Relaxed structures: P63/mmc Mo2GaC(0001) on P-4m2 Ga2AsP(112) [zincblende (110)]

11 cells of Mo2GaC(0001) on 2 of Ga2AsP(112), with [5-4-10] along [11-1]; the film is strained by +2.3% and −4.0% in the plane and +1.3% along its normal. The learned potential PET-MAD placed the film on the substrate, for up to three pairs of terminations. DFT then relaxed up to 6 Å on each side of the interface, with the rest of the substrate held and the rest of the film rigid, and the same atoms of each slab alone.

The interface (24 As, 22 C, 70 Ga, 44 Mo and 24 P atoms), relaxed in r2SCAN+rVV10:
184
Lattice="0 7.8446 0 -11.0655 0 0 0 0 50.4" pbc="T T F"
As -8.109 5.832 7.634
As -2.576 5.832 7.634
P -8.148 1.844 7.756
P -2.615 1.844 7.756
Ga -9.244 3.817 8.31
Ga -3.711 3.817 8.31
Ga -9.33 7.78 8.347
Ga -3.797 7.78 8.347
Ga -6.902 1.84 9.775
Ga -1.369 1.84 9.775
Ga -6.939 5.849 9.812
Ga -1.406 5.849 9.812
As -5.54 3.853 9.865
As -0.007 3.853 9.865
P -5.535 7.756 9.904
P -0.003 7.756 9.904
As -8.27 1.891 11.819
As -2.737 1.891 11.819
P -8.279 5.8 11.812
P -2.746 5.8 11.812
Ga -9.654 7.736 11.826
Ga -4.122 7.736 11.826
Ga -9.678 3.877 11.871
Ga -4.145 3.877 11.871
Ga -6.916 1.915 13.825
Ga -1.383 1.915 13.825
P -5.533 3.842 13.79
P 0 3.842 13.79
Ga -6.916 5.769 13.756
Ga -1.383 5.769 13.756
As -5.533 7.764 13.79
As 0 7.764 13.79
Ga -9.682 3.817 15.717
Ga -4.15 3.817 15.717
P -8.299 1.891 15.752
P -2.766 1.891 15.752
As -8.299 5.813 15.752
As -2.766 5.813 15.752
Ga -9.682 7.809 15.786
Ga -4.15 7.809 15.786
Ga -6.916 1.866 17.678
Ga -1.383 1.866 17.678
As -5.533 3.862 17.713
As 0 3.862 17.713
Ga -6.916 5.858 17.747
Ga -1.383 5.858 17.747
P -5.533 7.784 17.713
P 0 7.784 17.713
Ga -9.682 7.76 19.639
Ga -4.15 7.76 19.639
As -8.299 1.911 19.674
As -2.766 1.911 19.674
Ga -9.682 3.907 19.708
Ga -4.15 3.907 19.708
P -8.299 5.833 19.674
P -2.766 5.833 19.674
P -5.533 3.882 21.635
P 0 3.882 21.635
Ga -6.916 5.809 21.601
Ga -1.383 5.809 21.601
As -5.533 7.804 21.635
As 0 7.804 21.635
Ga -6.916 1.956 21.669
Ga -1.383 1.956 21.669
Ga -9.682 0.004 23.63
Ga -4.15 0.004 23.63
P -8.299 1.931 23.596
P -2.766 1.931 23.596
Ga -9.682 3.858 23.562
Ga -4.15 3.858 23.562
As -8.299 5.853 23.596
As -2.766 5.853 23.596
P -5.528 0.009 25.513
Ga -6.929 1.865 25.476
Ga -1.367 1.936 25.521
As -5.572 3.862 25.54
Ga -6.846 5.904 25.527
As -11.024 3.909 25.644
Ga -1.389 5.888 25.609
P -0.037 7.811 25.555
Ga -4.201 0.101 27.445
As -8.317 1.724 27.433
P -8.18 5.816 27.425
P -2.935 5.956 27.429
As -2.716 2.057 27.522
Ga -4.232 3.973 27.544
Ga -9.766 7.569 27.485
Ga -9.48 3.847 27.571
Ga -7.4 1.7 29.632
Ga -7.399 5.953 29.613
As -5.274 0.155 29.684
Ga -1.825 2.587 29.732
Ga -2.536 5.931 29.695
P -4.932 3.898 29.826
As -10.693 7.08 29.752
P -9.747 3.811 29.916
Mo -5.281 2.136 31.474
Mo -9.319 5.676 31.493
Mo -3.267 4.181 31.601
Mo -7.196 7.752 31.63
Mo -8.345 2.777 31.705
Mo -0.184 3.479 31.739
Mo -6.176 4.888 31.68
Mo -1.171 6.346 31.748
Mo -4.205 7.054 31.746
Mo -10.244 0.58 31.789
Mo -2.179 1.359 31.87
C -5.562 0.382 32.842
C -3.58 2.508 32.826
C -6.568 3.224 32.809
C -7.617 6.073 32.795
C -8.529 1.074 32.867
C -0.52 1.798 32.942
C -9.595 4.009 32.907
C -1.536 4.66 32.88
C -4.534 5.349 32.878
C -10.546 6.803 32.943
C -2.544 7.489 32.917
Mo -6.859 1.538 34.043
Mo -4.884 3.654 34.048
Mo -7.876 4.424 34.048
Mo -0.845 0.108 34.117
Mo -3.926 0.84 34.084
Mo -9.908 2.305 34.087
Mo -1.897 2.995 34.115
Mo -10.911 5.126 34.102
Mo -2.872 5.793 34.078
Mo -5.902 6.535 34.054
Mo -8.838 7.252 34.069
Ga -10.235 0.571 36.186
Ga -2.187 1.284 36.186
Ga -5.205 1.997 36.186
Ga -8.223 2.71 36.186
Ga -0.176 3.423 36.186
Ga -3.193 4.136 36.186
Ga -6.211 4.849 36.186
Ga -9.229 5.562 36.186
Ga -1.181 6.276 36.186
Ga -4.199 6.989 36.186
Ga -7.217 7.702 36.186
Mo -0.846 0.121 38.299
Mo -3.863 0.834 38.299
Mo -6.881 1.547 38.299
Mo -9.899 2.26 38.299
Mo -1.851 2.973 38.299
Mo -4.869 3.686 38.299
Mo -7.887 4.4 38.299
Mo -10.905 5.113 38.299
Mo -2.857 5.826 38.299
Mo -5.875 6.539 38.299
Mo -8.893 7.252 38.299
C -5.556 0.383 39.503
C -8.574 1.096 39.503
C -0.526 1.81 39.503
C -3.544 2.523 39.503
C -6.562 3.236 39.503
C -9.58 3.949 39.503
C -1.532 4.662 39.503
C -4.55 5.375 39.503
C -7.568 6.088 39.503
C -10.586 6.802 39.503
C -2.538 7.515 39.503
Mo -10.262 0.646 40.685
Mo -2.215 1.359 40.685
Mo -5.233 2.072 40.685
Mo -8.251 2.785 40.685
Mo -0.203 3.498 40.685
Mo -3.221 4.211 40.685
Mo -6.239 4.925 40.685
Mo -9.257 5.638 40.685
Mo -1.209 6.351 40.685
Mo -4.227 7.064 40.685
Mo -7.245 7.777 40.685
Ga -0.869 0.166 42.789
Ga -3.887 0.879 42.789
Ga -6.904 1.592 42.789
Ga -9.922 2.305 42.789
Ga -1.875 3.018 42.789
Ga -4.893 3.731 42.789
Ga -7.91 4.444 42.789
Ga -10.928 5.158 42.789
Ga -2.881 5.871 42.789
Ga -5.899 6.584 42.789
Ga -8.916 7.297 42.789

The strained slab of P63/mmc Mo2GaC(0001) alone (22 C, 22 Ga and 44 Mo atoms), relaxed in r2SCAN+rVV10:
88
Lattice="0 7.8446 0 -11.0655 0 0 0 0 25.6" pbc="T T F"
Mo -10.276 0.622 7.297
Mo -2.229 1.336 7.297
Mo -5.246 2.049 7.297
Mo -8.264 2.762 7.297
Mo -0.217 3.475 7.297
Mo -3.235 4.188 7.297
Mo -6.252 4.901 7.297
Mo -9.27 5.614 7.297
Mo -1.223 6.328 7.297
Mo -4.24 7.041 7.297
Mo -7.258 7.754 7.297
C -5.569 0.369 8.419
C -8.587 1.082 8.419
C -0.539 1.795 8.419
C -3.557 2.508 8.419
C -6.575 3.221 8.419
C -9.592 3.934 8.419
C -1.545 4.647 8.419
C -4.563 5.361 8.419
C -7.581 6.074 8.419
C -10.598 6.787 8.419
C -2.551 7.5 8.419
Mo -0.874 0.129 9.639
Mo -3.891 0.842 9.639
Mo -6.909 1.555 9.639
Mo -9.927 2.268 9.639
Mo -1.879 2.981 9.639
Mo -4.897 3.695 9.639
Mo -7.915 4.408 9.639
Mo -10.933 5.121 9.639
Mo -2.885 5.834 9.639
Mo -5.903 6.547 9.639
Mo -8.921 7.26 9.639
Ga -10.256 0.563 11.738
Ga -2.208 1.276 11.738
Ga -5.226 1.989 11.738
Ga -8.244 2.703 11.738
Ga -0.196 3.416 11.738
Ga -3.214 4.129 11.738
Ga -6.232 4.842 11.738
Ga -9.25 5.555 11.738
Ga -1.202 6.268 11.738
Ga -4.22 6.981 11.738
Ga -7.238 7.694 11.738
Mo -0.866 0.113 13.851
Mo -3.884 0.827 13.851
Mo -6.902 1.54 13.851
Mo -9.92 2.253 13.851
Mo -1.872 2.966 13.851
Mo -4.89 3.679 13.851
Mo -7.908 4.392 13.851
Mo -10.926 5.105 13.851
Mo -2.878 5.819 13.851
Mo -5.896 6.532 13.851
Mo -8.914 7.245 13.851
C -5.577 0.376 15.055
C -8.595 1.089 15.055
C -0.547 1.802 15.055
C -3.565 2.515 15.055
C -6.583 3.228 15.055
C -9.601 3.942 15.055
C -1.553 4.655 15.055
C -4.571 5.368 15.055
C -7.589 6.081 15.055
C -10.606 6.794 15.055
C -2.559 7.507 15.055
Mo -10.283 0.638 16.237
Mo -2.235 1.351 16.237
Mo -5.253 2.064 16.237
Mo -8.271 2.778 16.237
Mo -0.224 3.491 16.237
Mo -3.241 4.204 16.237
Mo -6.259 4.917 16.237
Mo -9.277 5.63 16.237
Mo -1.23 6.343 16.237
Mo -4.247 7.056 16.237
Mo -7.265 7.77 16.237
Ga -0.889 0.158 18.341
Ga -3.907 0.871 18.341
Ga -6.925 1.585 18.341
Ga -9.943 2.298 18.341
Ga -1.895 3.011 18.341
Ga -4.913 3.724 18.341
Ga -7.931 4.437 18.341
Ga -10.949 5.15 18.341
Ga -2.901 5.863 18.341
Ga -5.919 6.577 18.341
Ga -8.937 7.29 18.341
